Relaxed crystal structures

KScGe2O6 (C2/c), relaxed in HSE06:
{"group": "C2/c", "cell": {"a": 10.303, "b": 9.455, "c": 5.633, "beta": 104.96}, "sites": [["K", "4e", 0, 0.1886, 0.25], ["Sc", "4e", 0, 0.6016, 0.25], ["Ge", "8f", 0.2168, 0.0899, 0.7983], ["O", "8f", 0.1087, 0.4312, 0.122], ["O", "8f", 0.1457, 0.2548, 0.7314], ["O", "8f", 0.1511, 0.0115, 0.0273]]}

SrGe(BO3)2 (R-3), relaxed in HSE06:
{"group": "R-3", "cell": {"a": 4.774, "c": 16.455}, "sites": [["Sr", "3a", 0, 0, 0], ["Ge", "3b", 0, 0, 0.5], ["B", "6c", 0, 0, 0.229], ["O", "18f", 0.0201, 0.4163, 0.9007]]}

KYGe2O6 (C2/c), relaxed in HSE06:
{"group": "C2/c", "cell": {"a": 10.583, "b": 9.891, "c": 5.697, "beta": 104.01}, "sites": [["K", "4e", 0, 0.1803, 0.25], ["Y", "4e", 0, 0.6094, 0.25], ["Ge", "8f", 0.2169, 0.0862, 0.7843], ["O", "8f", 0.1138, 0.4287, 0.1353], ["O", "8f", 0.1472, 0.2424, 0.7176], ["O", "8f", 0.1547, 0.0146, 0.0208]]}
